Relaxed point defects in Zr2TaC3 (I4/mmm)

Each is one defect in a periodic cell, named by the atoms that it adds and removes. Nearby atoms may have rearranged, and its site needn't be the most stable one. Unless it was free, the lattice is the bulk crystal's, which may come from another functional.

One interstitial F atom (C36FTa12Zr24), relaxed in r2SCAN with the lattice free:
73
Lattice="-6.5991 6.5795 0 -1.6639 -8.2386 6.9112 1.6639 8.2386 6.9111" pbc="T T T"
C -0.016 0.054 2.194
C -3.291 3.339 2.236
Zr -1.676 -1.625 2.337
Zr -4.96 1.682 2.317
Zr -1.659 1.689 2.281
Zr -4.952 5.001 2.283
Zr -3.328 -3.255 4.591
C -1.677 -1.613 4.601
Zr -3.327 0.033 4.618
Zr -0.026 0.036 4.594
Zr -6.608 0.061 4.588
Zr -6.622 3.326 4.605
Zr -3.351 3.308 4.592
Zr -0.022 3.341 4.616
Zr -3.324 6.623 4.611
C -1.674 -4.892 4.657
C -4.968 -1.604 4.668
C -4.975 1.676 4.66
C -1.675 1.671 4.664
C -4.996 4.974 4.666
C -1.705 4.978 4.676
C -4.981 8.271 4.673
C -1.644 8.26 4.712
C -4.917 11.588 4.684
C -3.295 -6.521 6.906
Ta -4.842 -4.863 6.906
Ta -1.7 -4.82 6.906
C -6.59 -3.208 6.906
C -3.309 -3.236 6.906
Ta -4.923 -1.638 6.906
Ta -1.682 -1.624 6.906
Ta -8.107 -1.367 6.906
C -3.339 0.014 6.906
C -0.047 0.026 6.906
C -6.608 0.064 6.906
Ta -1.665 1.581 6.906
Ta -4.981 1.68 6.906
C -0.2 3.157 6.906
C -6.63 3.336 6.906
C -3.408 3.29 6.906
C 0.03 4.524 6.906
Ta -2.03 4.854 6.906
Ta -5.099 4.988 6.906
C -3.333 6.613 6.906
F 0.066 7.087 6.906
Ta -4.974 8.127 6.906
Ta -1.83 8.42 6.906
C -3.256 9.916 6.906
Ta -4.562 11.529 6.906
C -4.968 -1.604 9.143
C -1.675 1.671 9.148
C -4.996 4.974 9.146
C -1.705 4.978 9.135
C -4.981 8.271 9.139
C -1.644 8.26 9.099
C -4.917 11.588 9.128
C -1.674 -4.892 9.154
Zr -3.328 -3.255 9.22
C -1.677 -1.613 9.211
Zr -3.327 0.033 9.193
Zr -0.026 0.036 9.218
Zr -6.608 0.061 9.224
C -4.975 1.676 9.151
Zr -6.622 3.326 9.206
Zr -3.351 3.308 9.22
Zr -0.022 3.341 9.196
Zr -3.324 6.623 9.2
Zr -1.676 -1.625 11.475
Zr -4.96 1.682 11.494
Zr -1.659 1.689 11.531
Zr -4.952 5.001 11.528
C -0.016 0.054 11.617
C -3.291 3.339 11.575
